Relaxed crystal structures

Sb3AsTe6 (P21/m), relaxed in HSE06+D3:
{"group": "P2_1/m", "cell": {"a": 12.395, "b": 4.093, "c": 12.814, "beta": 108.99}, "sites": [["Sb", "2e", 0.0517, 0.25, 0.3333], ["Sb", "2e", 0.4253, 0.25, 0.8616], ["Sb", "2e", 0.6492, 0.25, 0.5695], ["As", "2e", 0.8206, 0.25, 0.04], ["Te", "2e", 0.0269, 0.25, 0.8866], ["Te", "2e", 0.2386, 0.25, 0.2533], ["Te", "2e", 0.3816, 0.25, 0.0662], ["Te", "2e", 0.4293, 0.25, 0.6114], ["Te", "2e", 0.7588, 0.25, 0.2167], ["Te", "2e", 0.8655, 0.25, 0.5048]]}

Sb3PSe6 (P21/m), relaxed in HSE06+D3:
{"group": "P2_1/m", "cell": {"a": 11.675, "b": 3.801, "c": 12.062, "beta": 106.68}, "sites": [["Sb", "2e", 0.0534, 0.25, 0.3385], ["Sb", "2e", 0.433, 0.25, 0.8596], ["Sb", "2e", 0.6476, 0.25, 0.5725], ["P", "2e", 0.8199, 0.25, 0.0562], ["Se", "2e", 0.0453, 0.25, 0.8909], ["Se", "2e", 0.2354, 0.25, 0.2553], ["Se", "2e", 0.3821, 0.25, 0.0584], ["Se", "2e", 0.4232, 0.25, 0.6051], ["Se", "2e", 0.7529, 0.25, 0.2149], ["Se", "2e", 0.8655, 0.25, 0.505]]}

Sb3PTe6 (P21/m), relaxed in HSE06+D3:
{"group": "P2_1/m", "cell": {"a": 12.856, "b": 4.063, "c": 12.68, "beta": 113.04}, "sites": [["Sb", "2e", 0.0585, 0.25, 0.3048], ["Sb", "2e", 0.4157, 0.25, 0.8559], ["Sb", "2e", 0.6497, 0.25, 0.5699], ["P", "2e", 0.7997, 0.25, 0.0351], ["Te", "2e", 0.0586, 0.25, 0.9226], ["Te", "2e", 0.2461, 0.25, 0.2433], ["Te", "2e", 0.3971, 0.25, 0.0728], ["Te", "2e", 0.444, 0.25, 0.6175], ["Te", "2e", 0.7761, 0.25, 0.2212], ["Te", "2e", 0.8699, 0.25, 0.523]]}

Sb3AsSe6 (P21/m), relaxed in HSE06+D3:
{"group": "P2_1/m", "cell": {"a": 11.558, "b": 3.855, "c": 12.083, "beta": 106.09}, "sites": [["Sb", "2e", 0.0531, 0.25, 0.3405], ["Sb", "2e", 0.4296, 0.25, 0.8583], ["Sb", "2e", 0.6471, 0.25, 0.5722], ["As", "2e", 0.826, 0.25, 0.0464], ["Se", "2e", 0.0304, 0.25, 0.8823], ["Se", "2e", 0.2375, 0.25, 0.257], ["Se", "2e", 0.3807, 0.25, 0.0573], ["Se", "2e", 0.4187, 0.25, 0.602], ["Se", "2e", 0.7508, 0.25, 0.2137], ["Se", "2e", 0.8664, 0.25, 0.5054]]}

Bi3AsTe6 (P21/m), relaxed in HSE06+D3:
{"group": "P2_1/m", "cell": {"a": 12.813, "b": 4.168, "c": 12.786, "beta": 110.71}, "sites": [["Bi", "2e", 0.0427, 0.25, 0.3251], ["Bi", "2e", 0.4242, 0.25, 0.8587], ["Bi", "2e", 0.654, 0.25, 0.5757], ["As", "2e", 0.8084, 0.25, 0.03], ["Te", "2e", 0.0434, 0.25, 0.9029], ["Te", "2e", 0.2299, 0.25, 0.243], ["Te", "2e", 0.3839, 0.25, 0.0759], ["Te", "2e", 0.4348, 0.25, 0.6144], ["Te", "2e", 0.7635, 0.25, 0.2139], ["Te", "2e", 0.8648, 0.25, 0.5059]]}

Bi3AsTe6 (P21/m), relaxed in r2SCAN+rVV10:
{"group": "P2_1/m", "cell": {"a": 13.297, "b": 4.273, "c": 13.239, "beta": 111.74}, "sites": [["Bi", "2e", 0.0525, 0.25, 0.3074], ["Bi", "2e", 0.4209, 0.25, 0.8527], ["Bi", "2e", 0.6534, 0.25, 0.5702], ["As", "2e", 0.7965, 0.25, 0.0379], ["Te", "2e", 0.0586, 0.25, 0.9168], ["Te", "2e", 0.2431, 0.25, 0.248], ["Te", "2e", 0.3949, 0.25, 0.0696], ["Te", "2e", 0.4394, 0.25, 0.6133], ["Te", "2e", 0.7664, 0.25, 0.2232], ["Te", "2e", 0.8725, 0.25, 0.5245]]}
